Relaxed surfaces of Ta3GaN (Cmcm)

Miller indices refer to the conventional cell with roughly a = 3.3 Å, b = 10.7 Å, c = 8.4 Å. A slab's termination, or an adsorbate's site, needn't be the most stable one. Unless it was free, the lattice is the bulk crystal's, which may come from another functional.

A (131) slab (8 Ga, 8 N and 24 Ta atoms), relaxed in r2SCAN with the first 18 atoms held:
40
Lattice="7.2032 0 0 2.2292 8.607 0 0 0 23.5362" pbc="T T F"
N 7.719 5.941 10.081
Ta 5.558 6.28 10.412
Ta 8.078 7.834 10.977
Ta 7.651 1.768 11.133
N 5.49 1.305 11.231
Ga 3.504 7.774 11.182
Ta 3.328 0.842 11.33
Ga 2.501 3.442 11.281
Ta 5.131 3.383 11.486
Ta 7.651 4.936 12.051
N 5.49 5.275 12.381
Ta 3.328 5.614 12.712
Ta 5.848 7.167 13.277
Ta 5.421 1.102 13.433
N 3.26 0.638 13.532
Ga 8.478 7.108 13.482
Ta 1.099 0.175 13.63
Ga 7.475 2.776 13.581
Ta 4.688 6.296 7.788
N 2.738 6.737 7.871
Ga 3.554 0.026 8.255
Ta 7.947 7.096 8.329
N 7.705 2.005 8.816
Ga 4.775 3.916 8.754
Ta 3.189 8.573 8.793
Ta 2.584 2.407 8.975
Ta 5.654 1.416 9.095
Ta 7.351 3.997 9.275
Ta 2.671 5.493 9.664
Ta 2.928 2.765 13.928
Ta 5.419 4.231 14.413
N 3.289 4.621 14.76
Ta 8.373 4.949 14.912
Ta 3.581 6.564 15.382
Ta 3.103 0.288 15.585
Ta 8.306 8.106 15.805
Ta 7.663 1.933 15.879
Ga 6.217 6.339 15.982
N 3.223 8.569 15.987
Ga 5.051 2.026 16.101

A (131) slab (8 Ga, 8 N and 24 Ta atoms), relaxed in r2SCAN with the first 22 atoms held:
40
Lattice="7.2032 0 0 2.2292 8.607 0 0 0 23.5362" pbc="T T F"
Ta 4.688 6.296 6.538
N 2.738 6.737 6.621
Ga 3.554 0.026 7.005
Ta 7.947 7.096 7.079
Ga 4.775 3.916 7.504
Ta 3.189 8.573 7.543
N 7.705 2.005 7.566
Ta 2.584 2.407 7.725
Ta 5.654 1.416 7.845
Ta 7.351 3.997 8.025
Ta 2.671 5.493 8.414
N 7.719 5.941 8.831
Ta 5.558 6.28 9.162
Ta 8.078 7.834 9.727
Ta 7.651 1.768 9.883
Ga 3.504 7.774 9.932
N 5.49 1.305 9.981
Ga 2.501 3.442 10.031
Ta 3.328 0.842 10.08
Ta 5.131 3.383 10.236
Ta 7.651 4.936 10.801
N 5.49 5.275 11.131
Ta 3.4 5.59 11.394
Ta 5.924 7.132 12.082
N 3.302 0.64 12.215
Ta 5.446 1.132 12.224
Ga 7.498 2.822 12.24
Ga 8.553 7.101 12.185
Ta 1.132 0.242 12.335
Ta 2.953 2.771 12.678
Ta 5.453 4.224 13.181
N 3.322 4.634 13.481
Ta 8.403 4.964 13.632
Ta 3.622 6.583 14.082
Ta 3.122 0.291 14.302
Ta 8.337 8.109 14.517
Ta 7.67 1.961 14.557
N 3.244 8.591 14.691
Ga 6.248 6.338 14.756
Ga 5.063 2.025 14.863

A (131) slab (8 Ga, 8 N and 24 Ta atoms), relaxed in r2SCAN with the first 27 atoms held:
40
Lattice="7.2032 0 0 2.2292 8.607 0 0 0 23.5362" pbc="T T F"
Ga 5.051 2.026 6.186
Ga 6.217 6.339 6.304
N 3.223 8.569 6.299
Ta 7.663 1.933 6.407
Ta 8.306 8.106 6.481
Ta 3.103 0.288 6.702
Ta 3.581 6.564 6.904
Ta 8.373 4.949 7.374
N 3.289 4.621 7.526
Ta 5.419 4.231 7.873
Ta 2.928 2.765 8.358
Ta 1.099 0.175 8.656
Ga 7.475 2.776 8.705
N 3.26 0.638 8.755
Ga 8.478 7.108 8.804
Ta 5.421 1.102 8.853
Ta 5.848 7.167 9.009
Ta 3.328 5.614 9.574
N 5.49 5.275 9.905
Ta 7.651 4.936 10.236
Ta 5.131 3.383 10.801
Ta 3.328 0.842 10.957
Ga 2.501 3.442 11.005
N 5.49 1.305 11.055
Ga 3.504 7.774 11.105
Ta 7.651 1.768 11.153
Ta 8.078 7.834 11.309
Ta 5.529 6.307 12.013
N 7.674 5.941 12.205
Ta 2.644 5.494 12.646
Ta 7.343 3.993 13.014
Ta 5.644 1.415 13.192
Ta 2.576 2.409 13.315
N 7.697 2 13.471
Ga 4.762 3.927 13.543
Ta 3.183 8.57 13.497
Ta 7.934 7.108 13.966
Ga 3.54 0.034 14.064
N 2.707 6.745 14.439
Ta 4.656 6.308 14.557

A (131) slab with OH added as an adsorbate (8 Ga, 1 H, 8 N, 1 O and 24 Ta atoms), relaxed in r2SCAN with the first 22 atoms held:
42
Lattice="7.2032 0 0 2.2292 8.607 0 0 0 23.5362" pbc="T T F"
Ta 4.688 6.296 6.538
N 2.738 6.737 6.621
Ga 3.554 0.026 7.005
Ta 7.947 7.096 7.079
Ga 4.775 3.916 7.504
Ta 3.189 8.573 7.543
N 7.705 2.005 7.566
Ta 2.584 2.407 7.725
Ta 5.654 1.416 7.845
Ta 7.351 3.997 8.025
Ta 2.671 5.493 8.414
N 7.719 5.941 8.831
Ta 5.558 6.28 9.162
Ta 8.078 7.834 9.727
Ta 7.651 1.768 9.883
Ga 3.504 7.774 9.932
N 5.49 1.305 9.981
Ga 2.501 3.442 10.031
Ta 3.328 0.842 10.08
Ta 5.131 3.383 10.236
Ta 7.651 4.936 10.801
N 5.49 5.275 11.131
Ta 3.37 5.596 11.395
Ta 5.919 7.137 12.081
N 3.295 0.649 12.217
Ta 5.454 1.114 12.22
Ga 8.536 7.074 12.202
Ta 1.12 0.226 12.312
Ga 7.481 2.831 12.282
Ta 2.934 2.775 12.607
Ta 5.399 4.262 13.148
N 3.301 4.625 13.47
Ta 8.364 4.948 13.775
Ta 3.597 6.581 14.077
Ta 3.12 0.31 14.295
Ta 8.324 8.121 14.514
Ta 0.561 2.013 14.623
N 3.228 8.598 14.66
Ga 5.103 2.035 14.844
Ga 6.192 6.376 14.761
O 1.163 3.733 15.582
H 7.821 4.141 16.264

A (131) slab with OH added as an adsorbate (8 Ga, 1 H, 8 N, 1 O and 24 Ta atoms), relaxed in r2SCAN with the first 27 atoms held:
42
Lattice="7.2032 0 0 2.2292 8.607 0 0 0 23.5362" pbc="T T F"
Ga 5.051 2.026 6.186
Ga 6.217 6.339 6.304
N 3.223 8.569 6.299
Ta 7.663 1.933 6.407
Ta 8.306 8.106 6.481
Ta 3.103 0.288 6.702
Ta 3.581 6.564 6.904
Ta 8.373 4.949 7.374
N 3.289 4.621 7.526
Ta 5.419 4.231 7.873
Ta 2.928 2.765 8.358
Ta 1.099 0.175 8.656
Ga 7.475 2.776 8.705
N 3.26 0.638 8.755
Ga 8.478 7.108 8.804
Ta 5.421 1.102 8.853
Ta 5.848 7.167 9.009
Ta 3.328 5.614 9.574
N 5.49 5.275 9.905
Ta 7.651 4.936 10.236
Ta 5.131 3.383 10.801
Ta 3.328 0.842 10.957
Ga 2.501 3.442 11.005
N 5.49 1.305 11.055
Ga 3.504 7.774 11.105
Ta 7.651 1.768 11.153
Ta 8.078 7.834 11.309
Ta 5.544 6.308 12.011
N 7.69 5.951 12.229
Ta 2.643 5.486 12.686
Ta 7.363 3.956 12.963
Ta 5.661 1.418 13.187
Ta 2.583 2.408 13.311
N 0.514 1.978 13.492
Ga 4.771 3.953 13.545
Ta 3.152 8.539 13.504
Ga 3.538 0.022 13.802
Ta 7.894 7.006 14.07
N 2.732 6.714 14.473
Ta 4.753 6.359 14.6
O 6.618 6.356 15.709
H 6.914 5.575 16.189

A (131) slab with OH added as an adsorbate (8 Ga, 1 H, 8 N, 1 O and 24 Ta atoms), relaxed in r2SCAN with the first 27 atoms held:
42
Lattice="7.2032 0 0 2.2292 8.607 0 0 0 23.5362" pbc="T T F"
Ga 5.051 2.026 6.186
Ga 6.217 6.339 6.304
N 3.223 8.569 6.299
Ta 7.663 1.933 6.407
Ta 8.306 8.106 6.481
Ta 3.103 0.288 6.702
Ta 3.581 6.564 6.904
Ta 8.373 4.949 7.374
N 3.289 4.621 7.526
Ta 5.419 4.231 7.873
Ta 2.928 2.765 8.358
Ta 1.099 0.175 8.656
Ga 7.475 2.776 8.705
N 3.26 0.638 8.755
Ga 8.478 7.108 8.804
Ta 5.421 1.102 8.853
Ta 5.848 7.167 9.009
Ta 3.328 5.614 9.574
N 5.49 5.275 9.905
Ta 7.651 4.936 10.236
Ta 5.131 3.383 10.801
Ta 3.328 0.842 10.957
Ga 2.501 3.442 11.005
N 5.49 1.305 11.055
Ga 3.504 7.774 11.105
Ta 7.651 1.768 11.153
Ta 8.078 7.834 11.309
Ta 5.533 6.26 11.959
N 7.661 5.937 12.197
Ta 2.644 5.504 12.65
Ta 7.357 3.972 12.988
Ta 5.603 1.432 13.194
Ta 2.587 2.401 13.314
N 7.686 1.998 13.48
Ga 4.757 3.982 13.52
Ta 3.14 8.584 13.495
Ta 7.924 7.108 13.951
Ga 5.728 8.606 14.009
N 2.685 6.73 14.431
Ta 4.612 6.313 14.731
O 5.043 5.865 16.531
H 5.524 5.245 17.078
